Relaxed structures: LaHI2

In LaHI2, every La atom was replaced by Y, Ce, Pr or Nd. Each began in the structure of LaHI2, and the atoms and the lattice relaxed within its symmetry.

LaHI2 (P63/mmc), relaxed in LDA (GPAW):
{"group": "P6_3/mmc", "cell": {"a": 4.137, "c": 15.031}, "sites": [["H", "2c", "1/3", "2/3", 0.25], ["I", "4f", "1/3", "2/3", 0.6078], ["La", "2b", 0, 0, 0.25]]}

LaHI2 (P63/mmc), relaxed in r2SCAN+D3(BJ) (VASP):
{"group": "P6_3/mmc", "cell": {"a": 4.216, "c": 15.595}, "sites": [["H", "2c", "1/3", "2/3", 0.25], ["I", "4f", "1/3", "2/3", 0.6102], ["La", "2b", 0, 0, 0.25]]}

LaHI2 (P63/mmc), relaxed in optB88-vdW (SIESTA):
{"group": "P6_3/mmc", "cell": {"a": 4.228, "c": 15.549}, "sites": [["H", "2c", "1/3", "2/3", 0.25], ["I", "4f", "1/3", "2/3", 0.6075], ["La", "2b", 0, 0, 0.25]]}

YHI2 (P63/mmc), relaxed in optB88-vdW (SIESTA):
{"group": "P6_3/mmc", "cell": {"a": 3.996, "c": 15.473}, "sites": [["H", "2c", "1/3", "2/3", 0.25], ["I", "4f", "1/3", "2/3", 0.6123], ["Y", "2b", 0, 0, 0.25]]}

CeHI2 (P63/mmc), spin-polarized, relaxed in LDA (GPAW):
{"group": "P6_3/mmc", "cell": {"a": 4.042, "c": 15.015}, "sites": [["Ce", "2b", 0, 0, 0.25], ["H", "2c", "1/3", "2/3", 0.25], ["I", "4f", "1/3", "2/3", 0.6084]]}

PrHI2 (P63/mmc), spin-polarized, relaxed in rVV10 (VASP) (doubtful):
{"group": "P6_3/mmc", "cell": {"a": 4.154, "c": 15.451}, "sites": [["H", "2c", "1/3", "2/3", 0.25], ["I", "4f", "1/3", "2/3", 0.6081], ["Pr", "2b", 0, 0, 0.25]]}

PrHI2 (P63/mmc), spin-polarized, relaxed in r2SCAN+D3(BJ) (VASP):
{"group": "P6_3/mmc", "cell": {"a": 4.12, "c": 15.531}, "sites": [["H", "2c", "1/3", "2/3", 0.25], ["I", "4f", "1/3", "2/3", 0.6109], ["Pr", "2b", 0, 0, 0.25]]}

NdHI2 (P63/mmc), spin-polarized, relaxed in r2SCAN+D3(BJ) (VASP):
{"group": "P6_3/mmc", "cell": {"a": 4.118, "c": 15.429}, "sites": [["H", "2c", "1/3", "2/3", 0.25], ["I", "4f", "1/3", "2/3", 0.6115], ["Nd", "2b", 0, 0, 0.25]]}

NdHI2 (P63/mmc), held on the lattice of LaHI2, spin-polarized, relaxed in rVV10 (our DFT code):
{"group": "P6_3/mmc", "cell": {"a": 4.245, "c": 15.466}, "sites": [["H", "2c", "1/3", "2/3", 0.25], ["I", "4f", "1/3", "2/3", 0.6112], ["Nd", "2b", 0, 0, 0.25]]}

NdHI2 (P63/mmc), held on the lattice of LaHI2, spin-polarized, relaxed in r2SCAN+D3(BJ) (VASP):
{"group": "P6_3/mmc", "cell": {"a": 4.216, "c": 15.594}, "sites": [["H", "2c", "1/3", "2/3", 0.25], ["I", "4f", "1/3", "2/3", 0.6146], ["Nd", "2b", 0, 0, 0.25]]}
